Relaxed crystal structures

TiTcO4 (I41md), relaxed in r2SCAN:
{"group": "I4_1md", "cell": {"a": 6.55, "c": 6.019}, "sites": [["Tc", "4a", 0, 0, 0], ["Ti", "4a", 0, 0, 0.4969], ["O", "8b", 0, 0.3047, -0.0029], ["O", "8b", 0, 0.3041, 0.5087]]}

GeTcO4 (I41md), relaxed in r2SCAN:
{"group": "I4_1md", "cell": {"a": 6.391, "c": 6.031}, "sites": [["Tc", "4a", 0, 0, 0], ["Ge", "4a", 0, 0, 0.5016], ["O", "8b", 0, 0.3102, -0.0087], ["O", "8b", 0, 0.3052, 0.5147]]}

NbTcO4 (I41md), relaxed in r2SCAN:
{"group": "I4_1md", "cell": {"a": 6.865, "c": 5.759}, "sites": [["Tc", "4a", 0, 0, 0], ["Nb", "4a", 0, 0, 0.5338], ["O", "8b", 0, 0.285, 0.0085], ["O", "8b", 0, 0.2974, 0.5163]]}

CrTcO4 (I41md), relaxed in r2SCAN:
{"group": "I4_1md", "cell": {"a": 6.431, "c": 5.969}, "sites": [["Tc", "4a", 0, 0, 0], ["Cr", "4a", 0, 0, 0.4899], ["O", "8b", 0, 0.3042, -0.0068], ["O", "8b", 0, 0.3013, 0.4919]]}

VTcO4 (I41md), relaxed in r2SCAN:
{"group": "I4_1md", "cell": {"a": 6.452, "c": 6.008}, "sites": [["Tc", "4a", 0, 0, 0], ["V", "4a", 0, 0, 0.4986], ["O", "8b", 0, 0.3058, -0.0048], ["O", "8b", 0, 0.2974, 0.5017]]}

TaTcO4 (I41md), relaxed in r2SCAN:
{"group": "I4_1md", "cell": {"a": 6.847, "c": 5.807}, "sites": [["Tc", "4a", 0, 0, 0], ["Ta", "4a", 0, 0, 0.5303], ["O", "8b", 0, 0.2867, 0.0048], ["O", "8b", 0, 0.2972, 0.5196]]}

TaTcO4 (I41md), relaxed in HSE06:
{"group": "I4_1md", "cell": {"a": 6.812, "c": 5.85}, "sites": [["Tc", "4a", 0, 0, 0], ["Ta", "4a", 0, 0, 0.5275], ["O", "8b", 0, 0.2891, 0.0005], ["O", "8b", 0, 0.2985, 0.5191]]}

WTcO4 (I41md), relaxed in r2SCAN:
{"group": "I4_1md", "cell": {"a": 6.877, "c": 5.588}, "sites": [["Tc", "4a", 0, 0, 0], ["W", "4a", 0, 0, 0.548], ["O", "8b", 0, 0.2821, 0.0073], ["O", "8b", 0, 0.2962, 0.5326]]}
